Relaxed point defects in ScOF (P21/m)

Each is one defect in a periodic cell, named by the atoms that it adds and removes. Nearby atoms may have rearranged, and its site needn't be the most stable one. Unless it was free, the lattice is the bulk crystal's, which may come from another functional.

Sc in place of one F atom (F23O24Sc25, charge -4), loosely relaxed in r2SCAN:
72
Lattice="6.5902 6.7973 -3.5823 6.5902 -6.7973 -3.5823 -9.5709 0 -3.9956" pbc="T T T"
O 3.071 -0.837 -10.348
Sc 4.523 0.848 -9.95
Sc 1.896 -0.802 -8.681
Sc 7.072 -0.816 -8.725
Sc 1.896 2.497 -8.682
F 0.444 -2.415 -8.588
F 0.446 4.112 -8.589
F 0.517 0.847 -8.521
O 3.012 -2.526 -8.283
O 3.181 0.846 -8.157
O 8.438 0.848 -8.25
Sc 5.334 0.85 -7.248
F -0.771 -4.081 -6.949
F -0.772 5.774 -6.948
O -3.52 -4.268 -6.768
O 1.911 -4.244 -6.659
O -3.52 -0.858 -6.669
O -3.52 2.553 -6.668
O 1.778 -0.86 -6.568
O 7.04 -0.742 -6.596
O 7.042 2.443 -6.594
O 1.776 2.556 -6.57
F -0.928 -0.828 -6.517
F -0.93 2.524 -6.517
F 4.473 -4.225 -6.415
Sc -2.279 -2.646 -6.35
F 4.346 -0.862 -6.289
F 9.774 -0.781 -6.342
Sc -2.309 0.846 -6.306
F 4.344 2.558 -6.288
Sc -2.279 4.337 -6.349
Sc 3.038 -2.569 -6.191
Sc 8.373 0.847 -6.163
Sc 3.037 4.266 -6.191
Sc 8.388 -2.442 -6.119
Sc 2.877 0.85 -6.111
Sc 0.481 -4.284 -5.143
Sc -4.816 -0.899 -5.116
Sc -4.817 2.592 -5.115
F -6.166 0.847 -4.969
Sc 0.529 -0.882 -4.923
Sc 0.528 2.579 -4.925
Sc 5.98 -4.225 -4.813
F -0.811 -2.5 -4.781
Sc 5.93 -0.727 -4.767
Sc 5.929 2.424 -4.767
F -0.814 4.197 -4.779
F 4.602 -5.949 -4.682
O -3.578 -2.576 -4.701
O -3.622 0.848 -4.728
F -0.881 0.848 -4.694
F 4.543 -2.579 -4.6
O 1.779 -2.53 -4.596
O 1.776 4.228 -4.597
F 4.545 4.274 -4.601
O 7.143 -2.492 -4.492
O 1.654 0.847 -4.5
O 7.146 4.189 -4.492
F 4.366 0.848 -4.379
O 7.318 0.849 -4.337
O -4.68 -0.856 -3.078
O 0.635 -0.894 -2.861
O 0.636 2.588 -2.861
F 3.183 -4.322 -2.759
F -2.117 -0.876 -2.83
F 3.2 -0.917 -2.651
Sc -3.503 0.848 -2.666
F 3.2 2.612 -2.651
Sc 1.8 -2.656 -2.536
Sc 1.864 0.849 -2.481
Sc -0.608 -0.875 -1.228
O 0.595 0.847 -0.944

Sc in place of one F atom (F23O24Sc25, charge +3, atomic moments summing to 0.9 μB), loosely relaxed in r2SCAN:
72
Lattice="6.5902 6.7973 -3.5823 6.5902 -6.7973 -3.5823 -9.5709 0 -3.9956" pbc="T T T"
O 3.009 -0.9 -10.372
Sc 4.027 0.85 -10.139
F 5.519 -0.354 -9.283
Sc 1.752 -0.903 -8.682
Sc 1.752 2.596 -8.683
Sc 7.378 -0.948 -8.567
F 0.507 0.846 -8.563
F 0.384 -2.612 -8.472
F 0.384 4.307 -8.473
O 2.988 -2.543 -8.344
O 3.15 0.847 -8.269
O 8.417 0.848 -8.236
Sc 5.317 0.848 -7.368
O -3.581 -4.2 -6.789
O -3.524 -0.861 -6.723
O -3.524 2.556 -6.723
O 1.909 -4.223 -6.637
O 1.804 -0.871 -6.606
F 4.447 -0.899 -6.553
F -0.939 -0.809 -6.58
O 6.997 -0.635 -6.571
O 6.998 2.33 -6.57
F -0.939 2.504 -6.58
O 1.803 2.568 -6.607
F 4.448 2.595 -6.555
F 4.482 -4.219 -6.47
Sc -2.342 -2.503 -6.367
Sc -2.278 0.848 -6.358
Sc -2.343 4.199 -6.368
Sc 3.095 -2.54 -6.272
Sc 3.094 4.235 -6.273
F 9.715 -0.892 -6.237
Sc 2.85 0.849 -6.201
Sc 8.513 -2.646 -6.082
Sc 8.448 0.847 -6.093
F -1.07 -4.748 -5.699
Sc -4.811 -0.826 -5.109
Sc -4.811 2.522 -5.108
Sc 0.789 -4.153 -4.983
Sc 0.524 -0.849 -4.956
Sc 0.523 2.545 -4.956
Sc 5.919 -4.21 -4.897
F -0.736 -2.543 -4.935
F -6.256 0.848 -4.858
F 4.632 0.849 -4.934
F -0.737 4.24 -4.936
O -3.603 -2.559 -4.762
Sc 5.989 -0.873 -4.766
O -3.616 0.848 -4.766
Sc 5.991 2.569 -4.766
F 4.566 -5.949 -4.685
F 4.583 -2.505 -4.688
F -0.849 0.848 -4.742
F 4.584 4.201 -4.688
O 1.863 -2.511 -4.565
O 1.711 0.848 -4.567
O 1.862 4.206 -4.565
O 7.213 -2.524 -4.487
O 7.213 4.22 -4.488
O 7.208 0.847 -4.43
O -4.681 -0.879 -3.055
F -2.108 -0.882 -2.889
O 0.653 -0.875 -2.879
O 0.653 2.571 -2.879
F 3.126 -4.211 -2.655
F 3.268 -0.809 -2.71
Sc -3.465 0.849 -2.703
F 3.268 2.505 -2.708
Sc 1.923 -2.457 -2.501
Sc 1.847 0.849 -2.52
Sc -0.67 -0.89 -1.316
O 0.527 0.849 -0.962

Sc in place of one F atom (F23O24Sc25, charge -1, atomic moments summing to 0.9 μB), loosely relaxed in r2SCAN:
72
Lattice="6.5902 6.7973 -3.5823 6.5902 -6.7973 -3.5823 -9.5709 0 -3.9956" pbc="T T T"
O 3.072 -0.836 -10.266
Sc 4.375 0.85 -9.837
Sc 1.774 -0.854 -8.666
Sc 1.775 2.553 -8.667
Sc 7.124 -0.856 -8.612
F 0.382 -2.542 -8.512
F 0.375 0.849 -8.451
F 0.383 4.239 -8.512
O 2.975 -2.534 -8.29
O 2.98 0.849 -8.277
O 8.354 0.85 -8.186
O -3.517 -4.261 -6.683
O -3.522 -0.874 -6.673
Sc 5.831 0.85 -6.658
O -3.521 2.574 -6.673
O 1.882 -4.255 -6.608
F -0.897 -4.222 -6.615
O 1.806 -0.864 -6.579
F -0.941 -0.849 -6.57
F -0.94 2.549 -6.571
O 1.807 2.562 -6.579
F -0.897 5.923 -6.616
O 7.173 -0.878 -6.471
O 7.172 2.577 -6.47
F 4.467 -4.264 -6.397
F 4.437 -0.915 -6.394
Sc -2.346 0.85 -6.414
F 4.436 2.613 -6.393
Sc -2.32 -2.581 -6.334
F 9.846 -0.85 -6.27
Sc -2.319 4.281 -6.335
Sc 3.049 -2.567 -6.21
Sc 2.926 0.848 -6.212
Sc 3.048 4.266 -6.211
Sc 8.418 -2.531 -6.105
Sc 8.52 0.85 -6.105
Sc -4.826 -0.851 -5.084
Sc -4.825 2.551 -5.084
Sc 0.534 -4.241 -5.029
Sc 0.527 -0.851 -4.934
F -6.21 0.849 -4.903
Sc 0.527 2.549 -4.934
Sc 5.97 -4.286 -4.776
F -0.844 -2.531 -4.778
F -0.871 0.85 -4.795
F -0.842 4.229 -4.779
O -3.616 -2.563 -4.708
Sc 5.915 -0.989 -4.713
O -3.615 0.85 -4.749
F 4.502 0.848 -4.734
Sc 5.915 2.688 -4.714
F 4.55 -5.947 -4.601
F 4.526 -2.636 -4.583
O 1.773 -2.512 -4.595
O 1.706 0.849 -4.566
O 7.034 0.85 -4.557
O 1.773 4.212 -4.596
F 4.525 4.335 -4.583
O 7.183 -2.619 -4.423
O 7.182 4.318 -4.422
O -4.709 -0.843 -3.026
O 0.627 -0.841 -2.854
O 0.627 2.539 -2.854
F -2.125 -0.834 -2.816
F 3.257 -4.25 -2.688
F 3.254 -0.835 -2.693
Sc -3.522 0.85 -2.655
F 3.254 2.534 -2.692
Sc 1.829 -2.569 -2.522
Sc 1.849 0.849 -2.487
Sc -0.621 -0.811 -1.194
O 0.593 0.85 -0.848

Sc in place of one F atom (F23O24Sc25, charge -3, atomic moments summing to 0.7 μB), loosely relaxed in r2SCAN:
72
Lattice="6.5902 6.7973 -3.5823 6.5902 -6.7973 -3.5823 -9.5709 0 -3.9956" pbc="T T T"
O 3.082 -0.839 -10.322
Sc 4.52 0.85 -9.918
Sc 1.87 -0.826 -8.684
Sc 7.082 -0.798 -8.699
Sc 1.873 2.521 -8.684
F 0.429 -2.465 -8.582
F 0.43 4.163 -8.582
F 0.502 0.848 -8.524
O 3.001 -2.537 -8.291
O 3.169 0.845 -8.182
O 8.462 0.848 -8.223
Sc 5.35 0.849 -7.153
F -0.802 -4.111 -6.881
F -0.807 5.803 -6.876
O -3.509 -4.265 -6.741
O 1.898 -4.261 -6.656
O -3.527 -0.86 -6.686
O -3.53 2.555 -6.686
O 1.772 -0.877 -6.579
O 7.047 -0.716 -6.555
O 7.048 2.414 -6.553
O 1.771 2.572 -6.579
F -0.939 -0.833 -6.532
F -0.94 2.531 -6.534
F 4.471 -4.234 -6.403
Sc -2.285 -2.625 -6.343
F 4.374 -0.943 -6.337
F 9.8 -0.804 -6.316
Sc -2.319 0.847 -6.338
F 4.372 2.637 -6.332
Sc -2.288 4.314 -6.345
Sc 3.03 -2.585 -6.195
Sc 2.856 0.847 -6.153
Sc 8.432 0.847 -6.15
Sc 3.031 4.281 -6.197
Sc 8.406 -2.473 -6.124
Sc 0.488 -4.306 -5.115
Sc -4.822 -0.881 -5.113
Sc -4.824 2.576 -5.111
F -6.181 0.846 -4.96
Sc 0.523 -0.88 -4.926
Sc 0.524 2.579 -4.927
Sc 5.979 -4.251 -4.796
F -0.817 -2.519 -4.783
Sc 5.945 -0.836 -4.759
Sc 5.94 2.532 -4.759
F -0.821 4.216 -4.782
F 4.598 -5.95 -4.657
O -3.588 -2.564 -4.708
O -3.618 0.848 -4.748
F 4.47 0.845 -4.65
F -0.882 0.851 -4.724
F 4.546 -2.594 -4.576
O 1.771 -2.539 -4.591
O 1.77 4.238 -4.593
F 4.547 4.292 -4.576
O 7.159 -2.518 -4.477
O 1.658 0.847 -4.509
O 7.16 4.213 -4.478
O 7.238 0.85 -4.392
O -4.692 -0.84 -3.075
O 0.63 -0.888 -2.857
O 0.632 2.584 -2.857
F -2.118 -0.867 -2.821
F 3.205 -4.296 -2.73
F 3.22 -0.878 -2.692
Sc -3.5 0.848 -2.67
F 3.221 2.573 -2.69
Sc 1.815 -2.626 -2.543
Sc 1.85 0.849 -2.485
Sc -0.611 -0.85 -1.212
O 0.595 0.847 -0.924

Sc in place of one O atom (F24O23Sc25, charge +1, atomic moments summing to 1.8 μB), relaxed in r2SCAN:
72
Lattice="6.5902 6.7973 -3.5823 6.5902 -6.7973 -3.5823 -9.5709 0 -3.9956" pbc="T T T"
O 3.128 -0.787 -10.195
Sc 1.631 -0.861 -8.656
Sc 1.732 2.591 -8.683
F 0.339 -2.576 -8.476
Sc 7.277 -0.85 -8.536
F 0.41 0.873 -8.509
F 0.319 4.285 -8.444
O 3.007 -2.549 -8.267
Sc 4.324 -0.793 -8.288
F 5.744 0.886 -8.334
O 8.371 0.867 -8.167
O -3.554 -4.233 -6.699
O -3.541 -0.841 -6.683
O -3.581 2.503 -6.727
Sc -2.227 -5.771 -6.558
O 1.829 -4.254 -6.556
F -0.883 -4.14 -6.555
O 1.852 -0.836 -6.553
F -0.915 2.503 -6.562
O 1.849 2.532 -6.599
F -0.937 -0.846 -6.54
Sc -2.316 4.108 -6.484
F -0.891 5.964 -6.479
F 4.432 -4.226 -6.406
O 7.2 -0.848 -6.448
F 4.439 2.521 -6.403
O 7.219 2.53 -6.432
Sc -2.337 -2.522 -6.329
F 9.802 -0.856 -6.306
Sc -2.343 0.84 -6.335
F 4.42 -0.828 -6.23
Sc 3.088 4.246 -6.236
Sc 2.98 -2.605 -6.143
Sc 8.426 -2.554 -6.082
Sc 2.995 0.906 -6.109
Sc 8.438 0.859 -6.081
Sc -4.857 -0.831 -5.072
Sc -4.842 2.558 -5.074
Sc 0.544 -4.233 -4.916
Sc 0.51 -0.842 -4.925
F -6.267 0.859 -4.863
Sc 0.536 2.556 -4.945
Sc 5.9 -4.209 -4.834
Sc 5.91 2.523 -4.824
O -3.644 -2.536 -4.726
F -0.877 -2.531 -4.719
Sc 5.975 -0.843 -4.741
O -3.645 0.863 -4.716
F -0.878 0.857 -4.745
F -0.849 4.253 -4.744
F 4.532 -5.92 -4.605
F 4.519 -2.561 -4.593
O 1.713 -2.547 -4.563
O 1.694 0.869 -4.563
F 4.534 0.871 -4.566
O 1.784 4.23 -4.607
F 4.539 4.238 -4.621
O 7.103 4.246 -4.495
O 7.14 -2.54 -4.432
O 7.163 0.841 -4.438
O -4.692 -0.844 -3.003
O 0.614 2.595 -2.871
F -2.125 -0.839 -2.794
O 0.632 -0.847 -2.843
F 3.22 -4.215 -2.674
F 3.235 -0.832 -2.677
F 3.224 2.546 -2.673
Sc -3.509 0.857 -2.638
Sc 1.834 -2.533 -2.49
Sc 1.843 0.862 -2.511
Sc -0.668 -0.835 -1.189
O 0.512 0.884 -0.963

Sc in place of one O atom (F24O23Sc25, charge +3), loosely relaxed in r2SCAN:
72
Lattice="6.5902 6.7973 -3.5823 6.5902 -6.7973 -3.5823 -9.5709 0 -3.9956" pbc="T T T"
O 3.212 -0.766 -10.11
Sc 1.692 2.643 -8.68
Sc 1.6 -0.845 -8.621
F 0.392 -2.57 -8.458
Sc 7.373 -0.875 -8.546
F 0.45 0.885 -8.507
F 0.306 4.286 -8.435
F 5.64 0.805 -8.304
O 3.092 -2.452 -8.244
Sc 4.378 -0.843 -8.243
O 8.353 0.877 -8.184
O -3.572 -4.256 -6.697
O -3.533 -0.836 -6.683
O -3.577 2.544 -6.725
Sc -2.278 -5.754 -6.605
O 1.826 -4.231 -6.571
F -0.939 -0.843 -6.556
F -0.911 2.549 -6.55
O 1.848 2.518 -6.615
Sc -2.321 4.051 -6.575
F -0.903 -4.202 -6.534
O 1.818 -0.844 -6.544
O 7.208 -0.849 -6.454
F 4.419 -4.208 -6.397
F 4.427 2.495 -6.421
O 7.199 2.53 -6.437
F -0.88 5.916 -6.408
Sc -2.337 -2.515 -6.332
F 9.82 -0.854 -6.271
F 4.41 -0.831 -6.263
Sc -2.338 0.828 -6.336
Sc 3.105 4.233 -6.262
Sc 2.958 -2.609 -6.096
Sc 8.434 -2.563 -6.073
Sc 2.972 0.898 -6.102
Sc 8.43 0.868 -6.088
Sc -4.853 -0.824 -5.081
Sc -4.859 2.53 -5.06
Sc 0.53 -4.23 -4.914
Sc 5.884 -4.188 -4.854
Sc 0.481 -0.837 -4.924
Sc 5.883 2.498 -4.857
Sc 0.547 2.551 -4.932
F -6.271 0.865 -4.843
F -0.878 0.871 -4.761
O -3.657 -2.539 -4.745
F -0.886 -2.538 -4.737
Sc 5.993 -0.844 -4.732
O -3.651 0.88 -4.73
F -0.845 4.287 -4.674
F 4.536 -5.944 -4.62
O 1.69 -2.55 -4.551
F 4.521 -2.53 -4.593
F 4.532 0.847 -4.58
O 1.694 0.866 -4.557
O 1.814 4.212 -4.608
F 4.556 4.253 -4.648
O 7.09 4.249 -4.5
O 7.15 -2.551 -4.427
O 7.168 0.858 -4.435
O -4.66 -0.847 -3.014
O 0.62 2.592 -2.863
F -2.107 -0.834 -2.846
O 0.62 -0.841 -2.835
F 3.207 -4.206 -2.677
F 3.227 -0.832 -2.669
Sc -3.503 0.867 -2.654
F 3.235 2.543 -2.658
Sc 1.835 -2.529 -2.503
Sc 1.855 0.864 -2.514
Sc -0.689 -0.829 -1.264
O 0.505 0.887 -0.951

Sc in place of one O atom (F24O23Sc25, charge +5), loosely relaxed in r2SCAN:
72
Lattice="6.5902 6.7973 -3.5823 6.5902 -6.7973 -3.5823 -9.5709 0 -3.9956" pbc="T T T"
O 3.137 -0.435 -9.725
Sc 1.452 -0.95 -8.711
Sc 1.626 2.714 -8.705
F 0.536 0.873 -8.588
F 0.339 -2.628 -8.476
Sc 7.315 -0.903 -8.538
F 0.27 4.297 -8.441
O 3.072 -2.593 -8.333
F 5.312 0.835 -8.216
O 8.234 0.889 -8.211
Sc 4.226 -0.925 -8.086
O 2.366 -0.593 -6.941
Sc -2.087 -5.786 -6.692
O -3.468 -0.848 -6.664
O 1.91 2.447 -6.657
O -3.521 2.526 -6.749
O -3.495 -4.35 -6.591
O 1.848 -4.212 -6.566
F -0.804 -0.856 -6.603
F -0.856 2.558 -6.568
F -0.832 -4.177 -6.53
O 7.242 -0.871 -6.451
Sc -2.254 4.022 -6.542
F 4.433 -4.245 -6.391
F 9.788 -0.899 -6.36
Sc -2.323 0.819 -6.354
F 4.46 2.528 -6.373
O 7.229 2.609 -6.442
F -0.958 5.928 -6.375
Sc -2.34 -2.559 -6.314
Sc 3.076 4.239 -6.283
Sc 3.042 -2.677 -6.087
Sc 8.392 -2.609 -6.106
F 4.572 -0.872 -6.125
Sc 8.43 0.876 -6.135
Sc 3.09 0.983 -5.896
Sc -4.856 -0.805 -5.087
Sc -4.838 2.506 -5.092
Sc 0.536 -4.17 -4.921
Sc 0.39 -0.821 -4.856
Sc 0.537 2.524 -4.941
Sc 5.871 -4.23 -4.81
O -3.704 -2.529 -4.756
F -6.332 0.862 -4.803
F -0.906 0.88 -4.763
Sc 5.935 2.538 -4.838
F -0.924 -2.526 -4.706
O 1.679 -2.423 -4.657
Sc 6.08 -0.859 -4.701
O -3.672 0.873 -4.742
F 4.529 4.298 -4.651
F 4.478 -5.985 -4.625
O 1.679 0.807 -4.573
O 1.758 4.166 -4.647
F -0.916 4.335 -4.644
F 4.503 -2.631 -4.52
F 4.597 0.893 -4.47
O 7.223 0.869 -4.458
O 7.073 4.355 -4.453
O 7.148 -2.614 -4.414
O -4.705 -0.856 -3.009
F -2.144 -0.831 -2.934
O 0.565 -0.847 -2.872
O 0.593 2.541 -2.873
F 3.197 -4.168 -2.715
F 3.213 -0.813 -2.673
Sc -3.561 0.854 -2.663
F 3.228 2.506 -2.69
Sc 1.824 -2.494 -2.513
Sc 1.849 0.861 -2.5
Sc -0.772 -0.829 -1.372
O 0.47 0.811 -0.976

Sc in place of one O atom (F24O23Sc25, charge -1), loosely relaxed in r2SCAN:
72
Lattice="6.5902 6.7973 -3.5823 6.5902 -6.7973 -3.5823 -9.5709 0 -3.9956" pbc="T T T"
O 3.094 -0.769 -10.205
Sc 1.58 -0.88 -8.693
Sc 1.755 2.571 -8.686
F 0.279 -2.592 -8.476
Sc 7.149 -0.847 -8.491
F 0.38 0.875 -8.512
F 0.315 4.318 -8.471
O 2.945 -2.588 -8.315
F 5.697 0.925 -8.319
Sc 4.131 -0.778 -8.201
O 8.346 0.858 -8.152
O -3.541 -4.22 -6.7
O -3.506 -0.842 -6.665
O -3.577 2.46 -6.745
O 1.821 -4.299 -6.559
F -0.879 -4.144 -6.56
F -0.873 -0.849 -6.574
O 2.033 -0.8 -6.615
F -0.912 2.516 -6.577
O 1.838 2.571 -6.605
Sc -2.241 -5.807 -6.525
F 4.449 -4.267 -6.421
F 9.792 -0.862 -6.371
O 7.222 -0.848 -6.411
O 7.23 2.537 -6.44
F 4.461 2.597 -6.402
Sc -2.348 4.153 -6.441
F -0.953 5.956 -6.434
Sc -2.322 -2.533 -6.321
Sc -2.332 0.858 -6.325
Sc 3.051 -2.625 -6.184
Sc 3.046 4.274 -6.217
Sc 8.416 -2.558 -6.093
F 4.54 -0.926 -6.134
Sc 8.443 0.864 -6.089
Sc 3.064 0.964 -6.142
Sc -4.85 -0.829 -5.067
Sc -4.839 2.572 -5.077
Sc 0.597 -0.832 -4.97
Sc 0.528 2.567 -4.96
Sc 0.551 -4.237 -4.932
F -6.275 0.834 -4.885
Sc 5.911 -4.224 -4.819
F -0.856 0.844 -4.763
Sc 5.943 2.547 -4.81
O -3.631 -2.528 -4.718
F -0.857 -2.509 -4.737
Sc 6.008 -0.841 -4.715
O -3.63 0.838 -4.701
F -0.906 4.214 -4.707
F 4.518 -5.906 -4.588
O 1.729 -2.538 -4.599
O 1.716 0.883 -4.585
F 4.575 0.901 -4.585
O 1.753 4.234 -4.594
F 4.526 4.238 -4.594
F 4.52 -2.653 -4.521
O 7.116 4.258 -4.507
O 7.147 -2.55 -4.425
O 7.191 0.842 -4.432
O -4.75 -0.845 -2.998
O 0.638 -0.835 -2.875
O 0.606 2.592 -2.875
F -2.155 -0.84 -2.766
F 3.22 -4.219 -2.667
F 3.256 -0.82 -2.721
F 3.214 2.546 -2.693
Sc -3.55 0.84 -2.622
Sc 1.829 -2.515 -2.514
Sc 1.832 0.859 -2.53
Sc -0.66 -0.833 -1.156
O 0.528 0.89 -0.963

Sc in place of one O atom (F24O23Sc25, charge -3), loosely relaxed in r2SCAN:
72
Lattice="6.5902 6.7973 -3.5823 6.5902 -6.7973 -3.5823 -9.5709 0 -3.9956" pbc="T T T"
O 2.864 -0.789 -10.354
Sc 4.196 0.847 -9.762
Sc 1.846 -0.879 -8.521
Sc 7.155 -0.85 -8.498
F 0.388 0.853 -8.545
Sc 1.847 2.579 -8.521
F 0.366 -2.602 -8.421
F 0.366 4.296 -8.426
O 2.979 -2.636 -8.223
F 5.835 0.848 -8.233
O 8.471 0.845 -8.134
O -3.725 -4.31 -6.77
O -3.526 -0.857 -6.671
O -3.526 2.555 -6.672
O 1.841 -4.283 -6.555
F -0.902 -4.303 -6.527
F -0.905 -0.829 -6.475
O 1.903 -0.834 -6.481
Sc 11.028 0.848 -6.529
F -0.906 2.524 -6.475
O 1.903 2.527 -6.481
F -0.906 5.999 -6.525
F 4.473 -4.131 -6.444
O 7.179 -0.87 -6.424
O 7.181 2.566 -6.424
Sc -2.367 -2.711 -6.289
F 4.481 -0.883 -6.293
F 9.803 -0.926 -6.268
Sc -2.304 0.849 -6.307
F 4.482 2.573 -6.301
Sc -2.369 4.406 -6.29
Sc 3.082 -2.569 -6.176
Sc 3.122 0.846 -6.205
Sc 3.078 4.259 -6.175
Sc 8.344 0.847 -6.051
Sc 8.459 -2.542 -6.047
Sc -4.816 -0.866 -5.083
Sc -4.816 2.562 -5.082
F 4.704 -5.937 -5.009
Sc 0.566 -4.256 -4.917
Sc 0.588 -0.85 -4.92
F -6.192 0.847 -4.905
Sc 0.588 2.542 -4.918
Sc 6.043 -4.187 -4.824
F -0.791 -2.583 -4.74
Sc 5.972 -0.853 -4.732
O -3.614 0.847 -4.718
F -0.83 0.846 -4.676
Sc 5.971 2.548 -4.736
F -0.79 4.276 -4.744
O 1.792 -2.583 -4.564
F 4.584 -2.557 -4.555
O -3.607 -2.463 -4.639
F 4.585 0.85 -4.552
F 4.584 4.244 -4.56
O 1.791 4.278 -4.562
O 1.782 0.846 -4.544
O 7.215 -2.516 -4.41
O 7.213 4.215 -4.412
O 7.16 0.847 -4.345
O -4.754 -0.82 -2.975
O 0.698 -0.861 -2.868
O 0.702 2.554 -2.867
F -2.13 -0.956 -2.846
F 3.212 -4.175 -2.695
F 3.272 -0.856 -2.685
Sc -3.563 0.843 -2.703
F 3.272 2.551 -2.684
Sc 1.868 -2.559 -2.467
Sc 1.879 0.847 -2.47
Sc -0.549 -0.913 -1.241
O 0.63 0.845 -0.85

Sc in place of one O atom (F24O23Sc25, charge +2, atomic moments summing to 0.9 μB), loosely relaxed in r2SCAN:
72
Lattice="6.5902 6.7973 -3.5823 6.5902 -6.7973 -3.5823 -9.5709 0 -3.9956" pbc="T T T"
O 3.139 -0.793 -10.178
Sc 1.598 -0.847 -8.651
Sc 1.71 2.619 -8.68
F 0.361 -2.568 -8.461
Sc 7.359 -0.865 -8.55
F 0.427 0.877 -8.511
F 0.322 4.288 -8.444
O 3.021 -2.489 -8.251
Sc 4.371 -0.831 -8.275
F 5.696 0.823 -8.283
O 8.367 0.871 -8.178
O -3.573 -4.244 -6.696
O -3.536 -0.838 -6.687
O -3.576 2.524 -6.721
O 1.825 -4.247 -6.564
O 1.828 -0.834 -6.561
O 1.851 2.523 -6.608
Sc -2.287 -5.786 -6.546
F -0.911 -4.196 -6.528
O 7.205 -0.853 -6.456
F -0.938 -0.846 -6.549
F -0.918 2.536 -6.545
Sc -2.325 4.113 -6.51
F 4.428 -4.214 -6.41
F 4.438 2.506 -6.416
O 7.208 2.532 -6.438
F -0.875 5.963 -6.441
Sc -2.339 -2.523 -6.332
F 9.805 -0.857 -6.285
Sc -2.339 0.841 -6.338
Sc 3.108 4.234 -6.256
F 4.407 -0.836 -6.236
Sc 2.965 -2.603 -6.126
Sc 8.421 -2.565 -6.077
Sc 2.989 0.898 -6.118
Sc 8.424 0.868 -6.087
Sc -4.848 -0.823 -5.082
Sc -4.847 2.544 -5.07
Sc 0.535 -4.234 -4.917
Sc 0.496 -0.838 -4.926
F -6.259 0.863 -4.861
Sc 0.546 2.551 -4.942
Sc 5.892 -4.202 -4.841
F -0.874 0.864 -4.755
Sc 5.901 2.514 -4.835
O -3.648 -2.538 -4.738
F -0.882 -2.535 -4.732
Sc 5.981 -0.845 -4.74
O -3.641 0.874 -4.724
F -0.83 4.29 -4.702
F 4.533 -5.929 -4.615
F 4.519 -2.554 -4.591
O 1.697 -2.546 -4.562
O 1.702 0.867 -4.564
F 4.533 0.864 -4.573
O 1.809 4.218 -4.61
F 4.547 4.242 -4.635
O 7.102 4.249 -4.496
O 7.145 -2.549 -4.429
O 7.166 0.849 -4.439
O -4.662 -0.846 -3.012
O 0.616 2.588 -2.867
F -2.11 -0.838 -2.819
O 0.628 -0.839 -2.841
F 3.208 -4.21 -2.67
F 3.232 -0.831 -2.675
Sc -3.497 0.868 -2.653
F 3.227 2.55 -2.662
Sc 1.83 -2.527 -2.498
Sc 1.846 0.862 -2.508
Sc -0.674 -0.835 -1.224
O 0.513 0.884 -0.938

Sc in place of one O atom (F24O23Sc25, charge +4, atomic moments summing to 0.8 μB), loosely relaxed in r2SCAN:
72
Lattice="6.5902 6.7973 -3.5823 6.5902 -6.7973 -3.5823 -9.5709 0 -3.9956" pbc="T T T"
F 3.587 -0.822 -10.276
F 5.694 0.489 -8.672
Sc 1.732 2.593 -8.688
Sc 7.407 -0.84 -8.471
F 0.272 -2.733 -8.411
O 2.895 -2.47 -8.41
O 2.889 0.788 -8.433
F 0.289 0.972 -8.356
F 0.326 4.295 -8.438
Sc 1.163 -0.892 -8.207
O 8.406 0.902 -8.172
Sc 4.093 -0.821 -8.029
O -3.548 -4.15 -6.756
F -0.5 -0.899 -6.797
O -3.605 2.44 -6.779
O -3.405 -0.85 -6.7
Sc -2.345 -5.643 -6.562
O 1.871 -4.255 -6.574
O 1.819 2.609 -6.622
F 4.49 -4.281 -6.483
F -0.903 -4.214 -6.468
O 2.241 -0.88 -6.488
O 7.225 2.524 -6.46
F 4.476 2.583 -6.492
Sc -2.401 3.973 -6.532
Sc -2.288 -2.518 -6.353
F 4.92 -1.617 -6.403
O 7.375 -0.836 -6.427
Sc -2.308 0.831 -6.364
F -0.962 2.532 -6.436
Sc 3.089 4.273 -6.276
Sc 3.042 1.046 -6.179
Sc 8.48 -2.604 -6.107
F 9.956 -0.866 -6.127
Sc 8.488 0.888 -6.072
Sc 3.098 -2.737 -6.018
F -0.861 4.733 -5.287
Sc -4.808 -0.846 -5.114
Sc -4.854 2.503 -5.083
Sc 0.584 2.523 -4.952
Sc 0.584 -4.228 -4.928
Sc 5.913 -4.196 -4.884
Sc 0.648 -0.848 -4.899
F 4.619 0.682 -4.859
Sc 5.914 2.48 -4.897
O -3.622 -2.543 -4.76
F -0.812 -2.434 -4.811
Sc 6.077 -0.887 -4.774
F -0.812 0.708 -4.847
F -6.269 0.839 -4.834
O -3.624 0.861 -4.751
F 4.571 4.286 -4.659
F 4.577 -5.989 -4.643
O 1.763 0.886 -4.586
O 1.803 4.209 -4.601
O 1.755 -2.587 -4.545
O 7.191 -2.579 -4.466
O 7.19 0.854 -4.454
O 7.104 4.226 -4.501
F 4.478 -2.695 -4.411
O -4.709 -0.838 -3.025
F -2.099 -0.843 -2.906
O 0.692 -0.848 -2.861
O 0.634 2.566 -2.9
F 3.246 -4.242 -2.651
F 3.283 -0.82 -2.694
Sc -3.49 0.835 -2.682
F 3.276 2.501 -2.722
Sc 1.898 -2.561 -2.476
Sc 1.898 0.871 -2.505
Sc -0.65 -0.849 -1.384
O 0.53 0.876 -0.931
